Relaxed structures: CsAlC2O6

In CsAlC2O6, a fraction x of the Al atoms was replaced by Ga. Every composition used one cell of 20 atoms with 2 of these sites, and the atoms and the lattice relaxed.

CsAlC2O6 (P-1), relaxed in HSE06 (VASP):
{"group": "P-1", "cell": {"a": 4.74, "b": 4.74, "c": 7.324, "alpha": 108.86, "beta": 90.01, "gamma": 120.0}, "sites": [["Al", "1f", 0.5, 0, 0.5], ["C", "2i", 0.2182, 0.4363, 0.6546], ["Cs", "1a", 0, 0, 0], ["O", "2i", 0.0789, 0.7855, 0.3388], ["O", "2i", 0.2936, 0.74, 0.6613], ["O", "2i", 0.4467, 0.3676, 0.6614]]}

CsAlC2O6 (P-1), relaxed in PBEsol (VASP) (doubtful: it relaxed to a cell whose proportions differ from the given one's by over 8%):
{"group": "P-1", "cell": {"a": 4.74, "b": 4.74, "c": 7.228, "alpha": 90.0, "beta": 70.87, "gamma": 60.0}, "sites": [["Al", "1g", 0, 0.5, 0.5], ["C", "2i", 0.4376, 0.7812, 0.3435], ["Cs", "1a", 0, 0, 0], ["O", "2i", 0.2106, 0.7105, 0.3367], ["O", "2i", 0.2579, 0.4525, 0.6634], ["O", "2i", 0.3737, 0.079, 0.3366]]}

CsAlC2O6 (started in P-1), relaxed in r2SCAN (VASP):
{"group": "R-3", "cell": {"a": 4.731, "c": 20.323}, "sites": [["Al", "3b", 0, 0, 0.5], ["C", "6c", 0, 0, 0.2182], ["Cs", "3a", 0, 0, 0], ["O", "18f", 0.0331, 0.4366, 0.8871]]}

CsGaC2O6 (P-1), relaxed in HSE06 (VASP):
{"group": "P-1", "cell": {"a": 4.796, "b": 4.797, "c": 7.447, "alpha": 90.0, "beta": 71.25, "gamma": 60.0}, "sites": [["C", "2i", 0.4382, 0.781, 0.3423], ["Cs", "1a", 0, 0, 0], ["Ga", "1g", 0, 0.5, 0.5], ["O", "2i", 0.2081, 0.7222, 0.3354], ["O", "2i", 0.266, 0.4559, 0.6648], ["O", "2i", 0.3864, 0.0699, 0.3351]]}

CsGaC2O6 (P-1), relaxed in PBEsol (VASP) (doubtful: it relaxed to a cell whose proportions differ from the given one's by over 8%):
{"group": "P-1", "cell": {"a": 4.786, "b": 4.786, "c": 7.365, "alpha": 71.04, "beta": 71.06, "gamma": 60.0}, "sites": [["C", "2i", 0.2195, 0.2196, 0.3412], ["Cs", "1a", 0, 0, 0], ["Ga", "1h", 0.5, 0.5, 0.5], ["O", "2i", 0.0696, 0.7284, 0.6662], ["O", "2i", 0.2714, 0.464, 0.3339], ["O", "2i", 0.4638, 0.9306, 0.3338]]}

CsGaC2O6 (P-1), relaxed in r2SCAN (VASP):
{"group": "P-1", "cell": {"a": 4.783, "b": 4.783, "c": 7.442, "alpha": 90.03, "beta": 108.71, "gamma": 120.0}, "sites": [["C", "2i", 0.4382, 0.2192, 0.6574], ["Cs", "1a", 0, 0, 0], ["Ga", "1g", 0, 0.5, 0.5], ["O", "2i", 0.2034, 0.9297, 0.6645], ["O", "2i", 0.2651, 0.726, 0.3354], ["O", "2i", 0.3905, 0.4611, 0.6645]]}
